Relaxed crystal structures

FeS (Pnma), relaxed in r2SCAN+rVV10:
{"group": "Pnma", "cell": {"a": 6.238, "b": 3.67, "c": 6.498}, "sites": [["Fe", "4c", 0.1243, 0.25, 0.9181], ["S", "4c", 0.7504, 0.25, 0.9063]]}

FeS (Pnma), relaxed in r2SCAN+rVV10:
{"group": "Pnma", "cell": {"a": 5.853, "b": 3.382, "c": 5.844}, "sites": [["Fe", "4c", 0.0101, 0.25, 0.1898], ["S", "4c", 0.2197, 0.25, 0.5859]]}

FeS (Cmc21), relaxed in r2SCAN+rVV10:
{"group": "Cmc2_1", "cell": {"a": 10.293, "b": 5.846, "c": 5.905}, "sites": [["Fe", "4a", 0, 0.0618, 0.98], ["Fe", "8b", 0.1399, 0.4537, 0.0034], ["S", "4a", 0, 0.3184, 0.2807], ["S", "8b", 0.3334, 0.3265, 0.2243]]}

Fe3S4 (Aem2), relaxed in r2SCAN+rVV10:
{"group": "Aem2", "cell": {"a": 5.641, "b": 6.83, "c": 11.783}, "sites": [["Fe", "4c", 0.7426, 0.25, 0.005], ["Fe", "8d", 0.7512, 0.0354, 0.2558], ["S", "4c", 0.0131, 0.25, 0.1653], ["S", "4a", 0, 0, 0.4163], ["S", "4c", 0.5223, 0.25, 0.8369], ["S", "4b", 0.5, 0, 0.5914]]}

FeS (C2/c), relaxed in r2SCAN:
{"group": "C2/c", "cell": {"a": 6.864, "b": 11.778, "c": 5.886, "beta": 92.14}, "sites": [["Fe", "8f", 0.2468, 0.027, 0.9924], ["Fe", "8f", 0.0584, 0.24, -0.0025], ["S", "4e", 0, 0.0807, 0.25], ["S", "4e", 0, 0.5851, 0.25], ["S", "8f", 0.2474, 0.3334, 0.2874]]}

FeS (P-62m), relaxed in r2SCAN+rVV10:
{"group": "P-62m", "cell": {"a": 5.908, "c": 5.896}, "sites": [["Fe", "6i", 0.2929, 0, 0.252], ["S", "1a", 0, 0, 0], ["S", "2c", "1/3", "2/3", 0], ["S", "3g", 0.6627, 0, 0.5]]}
